Relaxed structures from a DFT study of Hf on Al's site at the coherent twin boundary on (111) in Al (Fm-3m)

They can include metastable forms, forms that only their symmetry keeps from distorting, and reference structures, such as a clean host or a free molecule. Many lattices were held, and may come from another functional. Learned potentials proposed many of the starting structures, and made any amorphous part.

A periodic cell with the fault and a point defect at one site (191 Al and 1 Hf atoms), relaxed in r2SCAN:
192
Lattice="8.4618 -4.8854 0 0 9.7708 0 0 0 36.9409" pbc="T T T"
Al 5.641 -3.257 2.241
Al 1.41 -0.814 2.242
Al 4.232 -0.814 2.242
Al 7.053 -0.815 2.241
Al 0 1.628 2.242
Al 5.641 1.628 2.242
Al 1.411 4.072 2.242
Al 4.23 4.072 2.242
Al 7.05 4.07 2.241
Al 0 6.514 2.241
Al 2.821 6.516 2.241
Al 2.821 1.628 2.253
Al 2.821 -1.625 4.54
Al 5.649 -1.631 4.544
Al 7.057 0.808 4.544
Al 0.003 3.255 4.54
Al 5.638 3.255 4.54
Al 8.454 3.255 4.544
Al 1.413 5.708 4.544
Al 4.229 5.708 4.544
Al 7.046 5.694 4.544
Al 1.402 0.81 4.554
Al 4.239 0.81 4.554
Al 2.821 3.266 4.554
Al 7.057 -2.453 6.849
Al 4.237 -2.433 6.849
Al 2.821 -0.013 6.842
Al 1.399 2.449 6.842
Al 4.242 2.449 6.842
Al 7.046 2.432 6.849
Al 0.012 4.886 6.849
Al 5.63 4.886 6.849
Al 1.404 7.338 6.849
Al 5.662 -0.012 6.851
Al 2.821 4.909 6.851
Al 8.441 4.874 6.851
Al 5.641 -3.257 9.192
Al 8.429 -3.26 9.192
Al 4.25 -0.842 9.192
Al 7.046 -0.811 9.192
Hf 2.821 1.628 9.192
Al 5.674 1.626 9.192
Al 1.396 4.101 9.192
Al 4.245 4.101 9.192
Al 7.057 4.074 9.192
Al 0 6.514 9.192
Al 2.821 6.508 9.192
Al 1.391 8.929 9.192
Al 7.057 -2.453 11.534
Al 4.237 -2.433 11.534
Al 2.821 -0.013 11.541
Al 5.662 -0.012 11.533
Al 1.399 2.449 11.541
Al 4.242 2.449 11.541
Al 7.046 2.432 11.534
Al 0.012 4.886 11.534
Al 2.821 4.909 11.533
Al 5.63 4.886 11.534
Al 8.441 4.874 11.533
Al 1.404 7.338 11.534
Al 2.821 -1.625 13.844
Al 5.649 -1.631 13.839
Al 1.402 0.81 13.829
Al 4.239 0.81 13.829
Al 7.057 0.808 13.839
Al 0.003 3.255 13.844
Al 2.821 3.266 13.829
Al 5.638 3.255 13.844
Al 8.454 3.255 13.839
Al 1.413 5.708 13.839
Al 4.229 5.708 13.839
Al 7.046 5.694 13.839
Al 5.641 -3.257 16.143
Al 1.41 -0.814 16.141
Al 4.232 -0.814 16.141
Al 7.053 -0.815 16.142
Al 0 1.628 16.141
Al 2.821 1.628 16.13
Al 5.641 1.628 16.141
Al 1.411 4.072 16.141
Al 4.23 4.072 16.141
Al 7.05 4.07 16.142
Al 0 6.514 16.143
Al 2.821 6.516 16.142
Al 4.232 -2.442 18.445
Al 7.051 -2.443 18.445
Al 0 0 18.447
Al 2.821 0 18.442
Al 5.641 0 18.447
Al 1.41 2.443 18.442
Al 4.231 2.443 18.442
Al 7.052 2.442 18.445
Al 0.001 4.886 18.445
Al 2.821 4.885 18.447
Al 5.641 4.886 18.445
Al 1.41 7.328 18.445
Al 7.051 -4.071 20.743
Al 5.641 -1.629 20.743
Al 8.461 -1.628 20.742
Al 1.41 0.814 20.745
Al 4.232 0.814 20.745
Al 7.052 0.814 20.743
Al 2.821 3.258 20.745
Al 5.642 3.257 20.742
Al 1.41 5.7 20.743
Al 4.231 5.7 20.743
Al 0 8.142 20.743
Al 2.821 8.141 20.742
Al 5.641 -3.257 23.047
Al 8.461 -3.256 23.046
Al 4.231 -0.816 23.046
Al 7.052 -0.814 23.047
Al 2.821 1.628 23.047
Al 5.642 1.629 23.046
Al 1.409 4.072 23.046
Al 4.232 4.072 23.046
Al 7.051 4.071 23.047
Al 0 6.514 23.047
Al 2.821 6.514 23.047
Al 1.41 8.955 23.046
Al 4.231 -2.443 25.344
Al 7.051 -2.442 25.344
Al -0.001 0 25.343
Al 2.821 -0.001 25.344
Al 5.642 0 25.343
Al 1.41 2.443 25.344
Al 4.232 2.443 25.344
Al 7.052 2.443 25.344
Al 0 4.885 25.344
Al 2.821 4.886 25.343
Al 5.642 4.885 25.344
Al 1.41 7.328 25.344
Al 7.051 -4.071 27.662
Al 2.821 -1.629 27.662
Al 5.641 -1.629 27.662
Al 1.41 0.814 27.662
Al 4.231 0.814 27.662
Al 7.052 0.814 27.662
Al 0 3.257 27.662
Al 2.821 3.257 27.662
Al 5.642 3.257 27.662
Al 1.41 5.7 27.662
Al 4.231 5.7 27.662
Al 0 8.142 27.662
Al 4.231 -2.443 29.98
Al 7.051 -2.442 29.98
Al -0.001 0 29.981
Al 2.821 -0.001 29.981
Al 5.642 0 29.981
Al 1.41 2.443 29.981
Al 4.232 2.443 29.981
Al 7.052 2.443 29.98
Al 0 4.885 29.98
Al 2.821 4.886 29.981
Al 5.642 4.885 29.98
Al 1.41 7.328 29.98
Al 5.641 -3.257 32.277
Al 8.461 -3.256 32.278
Al 4.231 -0.816 32.278
Al 7.052 -0.814 32.278
Al 2.821 1.628 32.277
Al 5.642 1.629 32.278
Al 1.409 4.072 32.278
Al 4.232 4.072 32.278
Al 7.051 4.071 32.278
Al 0 6.514 32.277
Al 2.821 6.514 32.278
Al 1.41 8.955 32.278
Al 7.051 -4.071 34.582
Al 5.641 -1.629 34.582
Al 8.461 -1.628 34.583
Al 1.41 0.814 34.579
Al 4.232 0.814 34.579
Al 7.052 0.814 34.582
Al 2.821 3.258 34.579
Al 5.642 3.257 34.583
Al 1.41 5.7 34.582
Al 4.231 5.7 34.582
Al 0 8.142 34.582
Al 2.821 8.141 34.583
Al 4.232 -2.442 36.88
Al 7.051 -2.443 36.88
Al 0 0 36.878
Al 2.821 0 36.883
Al 5.641 0 36.878
Al 1.41 2.443 36.883
Al 4.231 2.443 36.883
Al 7.052 2.442 36.88
Al 0.001 4.886 36.88
Al 2.821 4.885 36.878
Al 5.641 4.886 36.88
Al 1.41 7.328 36.88

A periodic cell with the fault and a point defect at one site (191 Al and 1 Hf atoms), relaxed in r2SCAN:
192
Lattice="8.4618 -4.8854 0 0 9.7708 0 0 0 36.9409" pbc="T T T"
Al 5.648 -3.261 2.238
Al 4.237 -0.821 2.239
Al 7.055 -0.806 2.239
Al 2.814 1.625 2.238
Al 5.632 1.627 2.239
Al 1.407 4.08 2.239
Al 4.225 4.064 2.239
Al 0 6.522 2.238
Al 2.83 6.512 2.239
Al 1.415 -0.817 2.26
Al 0 1.634 2.26
Al 7.047 4.069 2.26
Al 2.842 -1.641 4.547
Al 5.655 -1.631 4.547
Al 4.222 0.804 4.547
Al 7.047 0.827 4.547
Al 5.62 3.245 4.547
Al 0 3.282 4.547
Al 2.807 3.254 4.547
Al 1.414 5.713 4.547
Al 4.24 5.689 4.547
Al 7.05 -4.07 4.563
Al 1.412 0.815 4.563
Al 0 8.14 4.563
Al 4.235 -2.445 6.86
Al 7.039 -2.407 6.869
Al 2.858 -0.007 6.869
Al 5.641 0 6.864
Al 4.227 2.44 6.86
Al 7.027 2.414 6.869
Al 1.423 2.478 6.869
Al 0 4.89 6.86
Al 2.821 4.885 6.864
Al 5.604 4.879 6.869
Al 1.435 7.299 6.869
Hf 0 0 6.959
Al 5.621 -3.246 9.204
Al 4.234 -0.812 9.205
Al 7.048 -0.813 9.205
Al 2.84 1.64 9.204
Al 5.642 1.625 9.205
Al 1.414 4.072 9.205
Al 4.228 4.074 9.205
Al 0 6.491 9.204
Al 2.82 6.51 9.205
Al 1.442 -0.832 9.254
Al 0 1.665 9.254
Al 7.02 4.053 9.254
Al 4.229 -2.442 11.531
Al 7.042 -2.441 11.528
Al 2.826 0.007 11.528
Al 5.641 0 11.532
Al 1.419 2.444 11.528
Al 4.232 2.444 11.531
Al 7.055 2.434 11.528
Al 0 4.884 11.531
Al 2.821 4.885 11.532
Al 5.635 4.892 11.528
Al 1.407 7.32 11.528
Al 0 0 11.56
Al 7.043 -4.067 13.83
Al 2.82 -1.628 13.831
Al 5.637 -1.625 13.838
Al 1.418 0.819 13.83
Al 4.236 0.816 13.838
Al 7.051 0.809 13.838
Al 0 3.256 13.831
Al 2.825 3.26 13.838
Al 5.642 3.257 13.831
Al 1.411 5.694 13.838
Al 4.226 5.702 13.838
Al 0 8.133 13.83
Al 5.641 -3.257 16.138
Al 1.411 -0.815 16.131
Al 4.229 -0.815 16.139
Al 7.053 -0.816 16.139
Al 0 1.629 16.131
Al 2.821 1.628 16.138
Al 5.641 1.631 16.139
Al 1.408 4.07 16.139
Al 4.233 4.07 16.139
Al 7.051 4.071 16.131
Al 0 6.514 16.138
Al 2.82 6.516 16.139
Al 4.231 -2.443 18.438
Al 7.051 -2.442 18.439
Al 0 0 18.441
Al 2.822 -0.001 18.439
Al 5.641 0 18.438
Al 1.41 2.444 18.439
Al 4.231 2.443 18.438
Al 7.05 2.442 18.439
Al 0 4.886 18.438
Al 2.821 4.885 18.438
Al 5.64 4.885 18.439
Al 1.411 7.327 18.439
Al 7.05 -4.071 20.739
Al 2.822 -1.629 20.737
Al 5.641 -1.628 20.737
Al 1.411 0.815 20.739
Al 4.231 0.814 20.737
Al 7.051 0.814 20.737
Al 0 3.258 20.737
Al 2.821 3.257 20.737
Al 5.64 3.256 20.737
Al 1.411 5.699 20.737
Al 4.231 5.699 20.737
Al 0 8.141 20.739
Al 5.641 -3.257 23.04
Al 1.411 -0.814 23.039
Al 4.231 -0.814 23.041
Al 7.051 -0.814 23.041
Al 0 1.629 23.039
Al 2.821 1.629 23.04
Al 5.641 1.628 23.041
Al 1.411 4.071 23.041
Al 4.231 4.071 23.041
Al 7.051 4.071 23.039
Al 0 6.513 23.04
Al 2.821 6.514 23.041
Al 4.23 -2.442 25.338
Al 7.051 -2.443 25.337
Al 0 0 25.336
Al 2.821 0.001 25.337
Al 5.641 0 25.339
Al 1.411 2.442 25.337
Al 4.232 2.443 25.338
Al 7.052 2.442 25.337
Al 0 4.884 25.338
Al 2.821 4.885 25.339
Al 5.641 4.886 25.337
Al 1.41 7.328 25.337
Al 7.051 -4.071 27.656
Al 2.821 -1.629 27.656
Al 5.641 -1.629 27.656
Al 1.411 0.815 27.656
Al 4.231 0.815 27.656
Al 7.052 0.814 27.656
Al 0 3.258 27.656
Al 2.821 3.257 27.656
Al 5.641 3.257 27.656
Al 1.41 5.7 27.656
Al 4.231 5.7 27.656
Al 0 8.141 27.656
Al 4.232 -2.443 29.974
Al 7.051 -2.442 29.975
Al 0 0 29.975
Al 2.822 0 29.975
Al 5.641 0 29.974
Al 1.411 2.444 29.975
Al 4.23 2.442 29.974
Al 7.051 2.442 29.975
Al 0 4.886 29.974
Al 2.821 4.885 29.974
Al 5.64 4.886 29.975
Al 1.411 7.327 29.975
Al 5.641 -3.257 32.275
Al 1.411 -0.814 32.272
Al 4.231 -0.814 32.273
Al 7.051 -0.814 32.273
Al 0 1.629 32.272
Al 2.821 1.629 32.275
Al 5.641 1.628 32.273
Al 1.41 4.072 32.273
Al 4.23 4.071 32.273
Al 7.051 4.071 32.272
Al 0 6.513 32.275
Al 2.821 6.513 32.273
Al 7.053 -4.072 34.578
Al 2.821 -1.629 34.576
Al 5.642 -1.628 34.576
Al 1.409 0.814 34.578
Al 4.231 0.813 34.576
Al 7.051 0.815 34.576
Al 0 3.258 34.576
Al 2.82 3.257 34.576
Al 5.64 3.257 34.576
Al 1.411 5.7 34.576
Al 4.231 5.699 34.576
Al 0 8.144 34.578
Al 4.234 -2.444 36.878
Al 7.053 -2.442 36.88
Al 0 0 36.893
Al 2.82 -0.001 36.88
Al 5.641 0 36.875
Al 1.409 2.443 36.88
Al 4.228 2.441 36.878
Al 7.051 2.444 36.88
Al 0 4.889 36.878
Al 2.821 4.885 36.875
Al 5.642 4.884 36.88
Al 1.411 7.329 36.88

A periodic cell with the fault and a point defect at one site (191 Al and 1 Hf atoms), relaxed in r2SCAN:
192
Lattice="8.4618 -4.8854 0 0 9.7708 0 0 0 36.9409" pbc="T T T"
Al 8.45 -3.25 2.224
Al 4.25 -0.825 2.241
Al 7.063 -0.814 2.239
Al 2.833 1.635 2.224
Al 5.636 1.618 2.239
Al 8.456 1.638 2.239
Al 1.41 4.093 2.241
Al 4.219 4.071 2.239
Al 7.033 4.06 2.241
Al 2.827 6.524 2.239
Al 5.647 6.504 2.239
Al 1.41 8.943 2.224
Al 5.64 -1.628 4.569
Al 8.446 -1.601 4.568
Hf 1.41 0.814 4.553
Al 4.262 0.814 4.568
Al 7.051 0.814 4.57
Al 8.446 3.23 4.568
Al 2.836 3.284 4.568
Al 5.642 3.258 4.569
Al 1.41 5.698 4.569
Al 4.231 5.7 4.57
Al 7.02 5.699 4.568
Al 2.837 8.115 4.568
Al 7.034 -2.433 6.89
Al 2.828 -0.005 6.901
Al 5.635 0.012 6.893
Al 8.455 -0.011 6.893
Al 7.065 2.443 6.893
Al 1.41 2.452 6.901
Al 4.249 2.453 6.89
Al 2.827 4.874 6.893
Al 5.648 4.897 6.893
Al 8.454 4.881 6.901
Al 1.41 7.308 6.89
Al 4.218 7.328 6.893
Al 5.632 -3.253 9.219
Al 8.454 -3.252 9.205
Al 4.225 -0.811 9.223
Al 7.043 -0.809 9.219
Al 2.829 1.633 9.205
Al 5.65 1.633 9.219
Al 1.41 4.064 9.223
Al 4.239 4.077 9.219
Al 7.057 4.075 9.223
Al -0.001 6.504 9.219
Al 2.821 6.504 9.219
Al 1.41 8.947 9.205
Al 4.231 -2.442 11.54
Al 7.051 -2.442 11.539
Al 0.001 0.001 11.526
Al 2.819 0.001 11.526
Al 5.641 -0.001 11.54
Al 1.41 2.441 11.526
Al 4.232 2.443 11.539
Al 7.051 2.443 11.54
Al 0.001 4.885 11.54
Al 2.82 4.885 11.54
Al 5.642 4.885 11.54
Al 1.41 7.327 11.539
Al 7.051 -4.072 13.835
Al 2.821 -1.628 13.835
Al 5.642 -1.629 13.835
Al 1.41 0.814 13.83
Al 4.231 0.813 13.835
Al 7.051 0.814 13.837
Al 0.001 3.257 13.835
Al 2.82 3.257 13.835
Al 5.64 3.256 13.835
Al 1.41 5.701 13.835
Al 4.231 5.7 13.837
Al -0.001 8.143 13.835
Al 1.41 -0.813 16.138
Al 4.233 -0.816 16.139
Al 7.053 -0.814 16.138
Al 0.001 1.628 16.138
Al 2.819 1.628 16.138
Al 5.641 1.627 16.138
Al 8.461 1.629 16.138
Al 1.41 4.074 16.139
Al 4.23 4.072 16.138
Al 7.049 4.07 16.139
Al 2.822 6.515 16.138
Al 5.641 6.512 16.138
Al 4.231 -2.443 18.438
Al 7.052 -2.443 18.437
Al 2.822 -0.001 18.437
Al 5.642 0 18.438
Al 1.41 2.444 18.437
Al 4.231 2.443 18.437
Al 7.051 2.443 18.438
Al 0 4.886 18.438
Al 2.82 4.886 18.438
Al 5.641 4.885 18.438
Al 8.46 4.885 18.437
Al 1.41 7.328 18.437
Al 7.051 -4.07 20.736
Al 2.82 -1.629 20.736
Al 5.641 -1.628 20.738
Al 1.41 0.814 20.737
Al 4.231 0.815 20.736
Al 7.051 0.814 20.737
Al -0.001 3.257 20.736
Al 2.821 3.257 20.736
Al 5.642 3.257 20.738
Al 1.41 5.699 20.738
Al 4.231 5.7 20.737
Al 0.001 8.142 20.736
Al 5.642 -3.257 23.038
Al 1.41 -0.813 23.04
Al 4.232 -0.815 23.038
Al 7.053 -0.815 23.038
Al 0.001 1.628 23.04
Al 2.82 1.628 23.04
Al 5.64 1.628 23.038
Al 1.41 4.072 23.038
Al 4.23 4.07 23.038
Al 7.05 4.071 23.038
Al 0 6.515 23.038
Al 2.821 6.515 23.038
Al 4.231 -2.443 25.335
Al 7.052 -2.443 25.335
Al -0.001 0 25.337
Al 2.821 0 25.337
Al 5.642 0 25.335
Al 1.41 2.444 25.337
Al 4.231 2.443 25.335
Al 7.051 2.443 25.335
Al 0 4.886 25.335
Al 2.82 4.886 25.335
Al 5.641 4.885 25.335
Al 1.41 7.328 25.335
Al 7.05 -4.071 27.653
Al 2.821 -1.63 27.653
Al 5.642 -1.629 27.652
Al 1.41 0.814 27.653
Al 4.232 0.814 27.653
Al 7.051 0.814 27.651
Al -0.001 3.258 27.653
Al 2.821 3.258 27.653
Al 5.64 3.256 27.652
Al 1.41 5.701 27.652
Al 4.231 5.7 27.651
Al -0.001 8.141 27.653
Al 4.231 -2.443 29.97
Al 7.051 -2.442 29.972
Al 2.821 0 29.969
Al 5.642 0 29.97
Al 1.41 2.444 29.969
Al 4.232 2.443 29.972
Al 7.051 2.442 29.97
Al 0 4.886 29.97
Al 2.821 4.886 29.97
Al 5.641 4.885 29.97
Al 8.461 4.885 29.969
Al 1.41 7.327 29.972
Al 1.41 -0.814 32.269
Al 4.231 -0.815 32.265
Al 7.053 -0.814 32.265
Al 0 1.628 32.269
Al 2.82 1.628 32.269
Al 5.641 1.627 32.265
Al 8.461 1.629 32.265
Al 1.41 4.072 32.265
Al 4.23 4.072 32.265
Al 7.051 4.071 32.265
Al 2.822 6.515 32.265
Al 5.641 6.512 32.265
Al 2.822 -1.629 34.571
Al 5.643 -1.63 34.57
Al 1.41 0.814 34.58
Al 4.232 0.813 34.571
Al 7.051 0.814 34.569
Al 0 3.258 34.571
Al 2.82 3.258 34.571
Al 5.639 3.256 34.57
Al 8.461 3.257 34.571
Al 1.41 5.702 34.57
Al 4.231 5.7 34.569
Al 7.051 5.699 34.571
Al 4.241 -2.446 36.871
Al 7.054 -2.444 36.865
Al 2.83 -0.006 36.877
Al 5.649 -0.007 36.871
Al 4.228 2.441 36.865
Al 7.041 2.44 36.871
Al 1.41 2.454 36.877
Al 0.003 4.896 36.871
Al 2.818 4.896 36.871
Al 5.634 4.878 36.871
Al 8.452 4.88 36.877
Al 1.41 7.331 36.865

A periodic cell with the fault and a point defect at one site (191 Al and 1 Hf atoms), relaxed in r2SCAN:
192
Lattice="8.4618 -4.8854 0 0 9.7708 0 0 0 36.9409" pbc="T T T"
Al 5.641 -3.257 2.261
Al 8.43 -3.256 2.261
Al 4.247 -0.842 2.261
Al 7.052 -0.815 2.261
Hf 2.821 1.628 2.259
Al 5.673 1.629 2.261
Al 1.394 4.099 2.261
Al 4.247 4.099 2.261
Al 7.051 4.071 2.261
Al 0 6.514 2.261
Al 2.821 6.515 2.261
Al 1.395 8.928 2.261
Al 7.057 -4.061 4.589
Al 5.63 -1.629 4.589
Al 8.444 -1.618 4.588
Al 1.4 0.808 4.602
Al 4.241 0.808 4.602
Al 7.046 0.825 4.589
Al 2.821 3.269 4.602
Al 5.659 3.267 4.588
Al 1.404 5.69 4.589
Al 4.237 5.69 4.589
Al 0.012 8.142 4.589
Al 2.821 8.121 4.588
Al 7.045 -2.435 6.896
Al 0.003 0.002 6.9
Al 2.821 -0.011 6.887
Al 5.638 0.002 6.9
Al 8.452 0.002 6.896
Al 1.401 2.448 6.887
Al 4.24 2.448 6.887
Al 7.058 2.45 6.896
Al 2.821 4.882 6.9
Al 5.651 4.888 6.896
Al 1.413 7.318 6.896
Al 4.228 7.318 6.896
Al 5.641 -3.257 9.216
Al 8.461 -3.255 9.214
Al 4.23 -0.816 9.214
Al 7.052 -0.814 9.215
Al 2.821 1.628 9.203
Al 5.642 1.63 9.214
Al 1.408 4.071 9.214
Al 4.233 4.071 9.214
Al 7.051 4.071 9.215
Al 0 6.514 9.216
Al 2.821 6.514 9.215
Al 1.411 8.955 9.214
Al 4.231 -2.443 11.536
Al 7.051 -2.443 11.536
Al 0 0 11.534
Al 2.821 0 11.531
Al 5.641 0 11.534
Al 1.41 2.443 11.531
Al 4.231 2.443 11.531
Al 7.052 2.443 11.536
Al 0 4.886 11.536
Al 2.821 4.885 11.534
Al 5.641 4.886 11.536
Al 1.41 7.328 11.536
Al 7.052 -4.071 13.831
Al 5.641 -1.628 13.831
Al 8.461 -1.628 13.83
Al 1.41 0.814 13.83
Al 4.231 0.814 13.83
Al 7.051 0.815 13.831
Al 2.821 3.257 13.83
Al 5.642 3.258 13.83
Al 1.41 5.699 13.831
Al 4.231 5.699 13.831
Al 0 8.143 13.831
Al 2.821 8.141 13.83
Al 5.641 -3.257 16.134
Al 8.46 -3.257 16.132
Al 4.231 -0.816 16.132
Al 7.051 -0.814 16.133
Al 2.821 1.628 16.132
Al 5.643 1.629 16.132
Al 1.409 4.072 16.132
Al 4.232 4.072 16.132
Al 7.052 4.071 16.133
Al 0 6.514 16.134
Al 2.821 6.513 16.133
Al 1.41 8.955 16.132
Al 4.23 -2.442 18.432
Al 7.052 -2.443 18.432
Al 0 0 18.431
Al 2.821 -0.001 18.431
Al 5.642 0 18.431
Al 1.41 2.443 18.431
Al 4.231 2.443 18.431
Al 7.051 2.443 18.432
Al 0 4.885 18.432
Al 2.821 4.886 18.431
Al 5.641 4.885 18.432
Al 1.411 7.328 18.432
Al 7.053 -4.071 20.732
Al 2.821 -1.629 20.733
Al 5.64 -1.628 20.732
Al 1.411 0.815 20.732
Al 4.23 0.815 20.732
Al 7.05 0.814 20.732
Al 0 3.257 20.733
Al 2.821 3.256 20.732
Al 5.641 3.257 20.733
Al 1.411 5.699 20.732
Al 4.231 5.699 20.732
Al 0.001 8.143 20.732
Al 5.641 -3.257 23.034
Al 1.41 -0.814 23.034
Al 4.231 -0.814 23.034
Al 7.052 -0.814 23.033
Al 0 1.629 23.034
Al 2.821 1.628 23.035
Al 5.641 1.629 23.034
Al 1.41 4.071 23.034
Al 4.231 4.071 23.034
Al 7.051 4.071 23.033
Al 0 6.514 23.034
Al 2.821 6.514 23.033
Al 4.23 -2.443 25.331
Al 7.051 -2.442 25.331
Al 0 0 25.332
Al 2.821 -0.001 25.331
Al 5.642 0 25.332
Al 1.409 2.443 25.331
Al 4.232 2.443 25.331
Al 7.051 2.443 25.331
Al 0 4.885 25.331
Al 2.821 4.886 25.332
Al 5.642 4.885 25.331
Al 1.411 7.328 25.331
Al 7.052 -4.071 27.648
Al 5.641 -1.629 27.648
Al 8.461 -1.628 27.649
Al 1.411 0.815 27.648
Al 4.23 0.815 27.648
Al 7.051 0.815 27.648
Al 2.821 3.256 27.648
Al 5.642 3.257 27.649
Al 1.41 5.699 27.648
Al 4.231 5.699 27.648
Al 0.001 8.142 27.648
Al 2.821 8.141 27.649
Al 4.232 -2.442 29.963
Al 7.052 -2.444 29.963
Al 0 0 29.963
Al 2.821 -0.001 29.967
Al 5.641 0 29.963
Al 1.41 2.443 29.967
Al 4.231 2.443 29.967
Al 7.051 2.441 29.963
Al 0.001 4.886 29.963
Al 2.821 4.886 29.963
Al 5.64 4.886 29.963
Al 1.409 7.329 29.963
Al 5.641 -3.257 32.263
Al 8.461 -3.258 32.263
Al 4.232 -0.815 32.263
Al 7.054 -0.816 32.263
Al 2.821 1.628 32.273
Al 5.642 1.628 32.263
Al 1.41 4.073 32.263
Al 4.231 4.073 32.263
Al 7.049 4.07 32.263
Al 0 6.514 32.263
Al 2.821 6.517 32.263
Al 1.409 8.956 32.263
Al 2.821 -1.625 34.562
Al 5.652 -1.631 34.567
Al 1.4 0.809 34.574
Al 4.241 0.809 34.574
Al 7.059 0.806 34.567
Al 0.003 3.255 34.562
Al 2.821 3.268 34.574
Al 5.638 3.255 34.562
Al 8.451 3.255 34.567
Al 1.414 5.71 34.567
Al 4.228 5.71 34.567
Al 7.044 5.692 34.567
Al 7.057 -2.452 36.874
Al 4.236 -2.433 36.874
Al 2.821 -0.015 36.861
Al 5.659 -0.01 36.875
Al 7.046 2.434 36.874
Al 1.397 2.45 36.861
Al 4.244 2.45 36.861
Al 0.011 4.885 36.874
Al 2.821 4.906 36.875
Al 5.631 4.885 36.874
Al 8.444 4.875 36.875
Al 1.405 7.337 36.874
